Relaxed surfaces of TlScO2 (R-3m)

Miller indices refer to the conventional cell with roughly a = 3.2 Å, c = 18.7 Å. A slab's termination, or an adsorbate's site, needn't be the most stable one. Unless it was free, the lattice is the bulk crystal's, which may come from another functional.

A (10-17) slab (28 O, 14 Sc and 14 Tl atoms), relaxed in r2SCAN with the first 22 atoms held:
56
Lattice="6.4742 0 0 -1.6185 9.1724 0 0 0 28.6566" pbc="T T F"
O 1.619 1.817 12.267
O 4.856 1.817 12.267
Sc 0 0.412 12.363
Sc 3.237 0.412 12.363
O 0 8.179 12.46
O 3.237 8.179 12.46
Tl 1.619 5.998 13.346
Tl 4.856 5.998 13.346
O 0 3.816 14.232
O 3.237 3.816 14.232
Sc 1.619 2.411 14.328
Sc 4.856 2.411 14.328
O 0 1.006 14.425
O 3.237 1.006 14.425
Tl 0 7.997 15.311
Tl 3.237 7.997 15.311
O 1.619 5.816 16.197
O 4.856 5.816 16.197
Sc 0 4.41 16.294
Sc 3.237 4.41 16.294
O 1.619 3.005 16.39
O 4.856 3.005 16.39
Tl 4.865 8.712 7.237
Tl 1.706 2.725 7.916
O 3.122 4.552 8.196
O -0.122 7.182 8.274
O 0.095 4.491 8.423
Sc 1.615 5.944 8.432
O 3.333 7.194 8.361
Sc 4.825 5.655 8.56
Tl 4.797 1.538 9.351
Sc -0.004 7.789 10.335
O 1.67 9.068 10.339
O 4.8 9.058 10.293
O 1.566 6.323 10.386
Sc 3.246 7.62 10.439
O 4.893 6.229 10.477
Tl 0.051 4.128 10.961
Tl 3.195 3.58 11.496
Tl 3.279 1.242 17.16
Tl -0.051 0.694 17.696
Sc 1.61 6.375 18.218
O -0.037 7.766 18.18
O 3.186 4.927 18.317
Sc 4.86 6.205 18.322
O 3.289 7.672 18.271
O 0.056 4.937 18.363
Tl 1.677 3.285 19.305
Sc 0.031 8.339 20.097
O 6.379 0.332 20.233
Sc 3.241 8.051 20.224
O 1.523 6.801 20.296
O 4.977 6.813 20.382
O 3.352 0.27 20.46
Tl 4.768 2.097 20.74
Tl -0.009 5.282 21.419

A (0001) slab (8 O, 4 Sc and 4 Tl atoms), relaxed in r2SCAN with the first 6 atoms held:
16
Lattice="3.2371 0 0 0 5.6068 0 0 0 27.76" pbc="T T F"
O 0 0 11.719
O 1.619 2.803 11.719
Tl 0 1.869 13.88
Tl 1.619 4.672 13.88
O 1.619 0.934 16.041
O 0 3.738 16.041
Tl 0 0.214 7.83
O 0 1.822 9.648
O 1.619 4.726 9.58
Sc 0 3.708 10.599
Sc 1.619 0.944 10.728
Sc 0 5.598 17.032
Sc 1.619 2.833 17.161
O 1.619 4.719 18.112
O 0 1.815 18.18
Tl 1.619 0.72 19.93

A (10-17) slab (40 O, 20 Sc and 20 Tl atoms), relaxed in r2SCAN with the first 30 atoms held:
80
Lattice="6.4742 0 0 -1.6185 9.1724 0 0 0 34.5523" pbc="T T F"
O 0 3.816 14.232
O 3.237 3.816 14.232
Sc 1.619 2.411 14.328
Sc 4.856 2.411 14.328
O 0 1.006 14.425
O 3.237 1.006 14.425
Tl 0 7.997 15.311
Tl 3.237 7.997 15.311
O 1.619 5.816 16.197
O 4.856 5.816 16.197
Sc 0 4.41 16.294
Sc 3.237 4.41 16.294
O 1.619 3.005 16.39
O 4.856 3.005 16.39
Tl 0 0.824 17.276
Tl 3.237 0.824 17.276
O 0 7.815 18.162
O 3.237 7.815 18.162
Sc 1.619 6.41 18.259
Sc 4.856 6.41 18.259
O 0 5.004 18.355
O 3.237 5.004 18.355
Tl 1.619 2.823 19.241
Tl 4.856 2.823 19.241
O 0 0.642 20.127
O 3.237 0.642 20.127
Sc 0 8.409 20.224
Sc 3.237 8.409 20.224
O 1.619 7.004 20.321
O 4.856 7.004 20.321
Tl 6.434 0.071 6.989
Tl 1.788 3.226 7.563
O 3.122 5.095 7.688
O 0.101 4.988 8.025
Sc 1.608 6.461 8.03
O -0.147 7.686 7.959
O 3.329 7.699 8.1
Sc 4.82 6.124 8.189
Tl 4.772 1.901 9.288
O 1.54 6.693 9.999
O 6.392 0.27 10.134
O 4.904 6.58 10.147
Sc -0.011 8.199 10.059
O 3.296 0.227 10.241
Sc 3.218 7.961 10.203
Tl 0.198 4.629 10.489
Tl 3.255 3.677 11.557
Sc 0.012 0.68 12.24
O -0.081 8.384 12.167
O 1.693 1.946 12.311
O 4.788 1.942 12.265
O 3.307 8.339 12.272
Sc 3.227 0.454 12.366
Tl 4.839 6.427 12.744
Tl 1.496 5.621 13.528
Tl 0.123 5.199 21.024
Tl 3.254 4.392 21.808
Sc 0.01 1.194 22.187
O -0.074 8.874 22.241
Sc 3.225 0.967 22.312
O 4.786 2.481 22.281
O 3.305 8.878 22.288
O 1.7 2.436 22.385
Tl 4.838 7.143 22.995
Tl 1.42 6.191 24.063
O -0.059 1.421 24.312
Sc 4.875 2.859 24.349
O 3.32 1.378 24.418
O 3.189 4.24 24.405
Sc 1.63 2.621 24.493
O 0.079 4.127 24.553
Tl 3.321 8.919 25.264
Sc 3.272 4.696 26.363
O 4.764 3.121 26.452
Sc 0.011 4.359 26.522
O 1.517 5.832 26.527
O 1.766 3.134 26.593
O 4.971 5.725 26.864
Tl -0.169 7.594 26.989
Tl 3.278 1.576 27.564

A (10-11) slab (24 O, 12 Sc and 12 Tl atoms), relaxed in r2SCAN with the first 22 atoms held:
48
Lattice="6.4742 0 0 -1.6185 6.4976 0 0 0 31.5456" pbc="T T F"
O 0 5.031 12.385
O 3.237 5.031 12.385
Tl 0 0.806 12.999
Tl 3.237 0.806 12.999
O 1.619 3.079 13.612
O 4.856 3.079 13.612
Sc 0 4.257 14.386
Sc 3.237 4.257 14.386
O 1.619 5.434 15.159
O 4.856 5.434 15.159
Tl 1.619 1.21 15.773
Tl 4.856 1.21 15.773
O 0 3.483 16.387
O 3.237 3.483 16.387
Sc 1.619 4.66 17.16
Sc 4.856 4.66 17.16
O 0 5.837 17.933
O 3.237 5.837 17.933
Tl 0 1.613 18.547
Tl 3.237 1.613 18.547
O 1.619 3.886 19.161
O 4.856 3.886 19.161
Tl -0.076 1.275 6.655
O 4.949 2.511 8.028
O 1.525 2.344 8.159
Sc 3.254 3.252 8.963
Sc -0.004 3.456 9.041
O 1.69 4.618 9.612
O 4.789 4.616 9.668
Tl 4.84 0.021 9.938
Tl 1.596 0.505 9.954
O 3.219 2.641 10.867
O 0.017 2.711 10.883
Sc 1.62 3.884 11.664
Sc 4.857 3.861 11.664
Sc 3.236 5.033 19.882
Sc -0.002 5.055 19.881
O 4.839 6.205 20.663
O 1.637 6.275 20.679
Tl 4.878 1.914 21.591
Tl 1.634 2.398 21.608
O 0.067 4.301 21.878
O 3.166 4.299 21.933
Sc 4.859 5.461 22.505
Sc 1.602 5.664 22.583
O 4.949 0.076 23.386
O -0.093 6.406 23.518
Tl 0.076 1.144 24.891

A (10-11) slab (32 O, 16 Sc and 16 Tl atoms), relaxed in r2SCAN with the first 18 atoms held:
64
Lattice="6.4742 0 0 -1.6185 6.4976 0 0 0 37.0941" pbc="T T F"
Tl 1.619 1.21 15.773
Tl 4.856 1.21 15.773
O 0 3.483 16.387
O 3.237 3.483 16.387
Sc 1.619 4.66 17.16
Sc 4.856 4.66 17.16
O 0 5.837 17.933
O 3.237 5.837 17.933
Tl 0 1.613 18.547
Tl 3.237 1.613 18.547
O 1.619 3.886 19.161
O 4.856 3.886 19.161
Sc 0 5.063 19.934
Sc 3.237 5.063 19.934
O 1.619 6.24 20.707
O 4.856 6.24 20.707
Tl 1.619 2.016 21.321
Tl 4.856 2.016 21.321
Tl -0.093 1.49 6.593
O 4.954 2.716 7.971
O 1.527 2.519 8.124
Sc 3.265 3.402 8.941
Sc -0.002 3.649 9.02
O 1.707 4.762 9.62
O 4.776 4.735 9.694
Tl 4.826 0.132 9.886
Tl 1.535 0.737 9.887
O 3.203 2.737 10.84
O 0.041 2.846 10.825
Sc 4.871 3.899 11.673
Sc 1.61 4.028 11.676
O -0.038 5.06 12.445
O 3.278 5.109 12.388
Tl 3.235 1.144 12.848
Tl 0.023 0.532 12.909
O 4.813 3.115 13.624
O 1.657 3.165 13.591
Sc 0.014 4.254 14.421
Sc 3.224 4.31 14.428
O 1.608 5.438 15.2
O 4.865 5.46 15.163
O 0.011 4.285 21.894
O 3.228 4.263 21.931
Sc 4.868 5.413 22.666
Sc 1.605 5.469 22.673
O 1.58 0.061 23.503
O 4.898 0.111 23.47
Tl 0.002 2.082 24.246
Tl 3.214 2.693 24.186
O 1.657 4.663 24.649
O 4.815 4.614 24.706
Sc 0.009 5.695 25.418
Sc 3.221 5.824 25.421
O 3.196 0.38 26.27
O 0.034 0.488 26.254
Tl 1.703 2.488 27.207
Tl 4.885 3.093 27.208
O 3.316 4.988 27.4
O -0.089 4.961 27.474
Sc 1.62 6.074 28.074
Sc 4.827 6.321 28.153
O 1.71 0.706 28.97
O 4.758 0.509 29.123
Tl 3.33 1.735 30.501
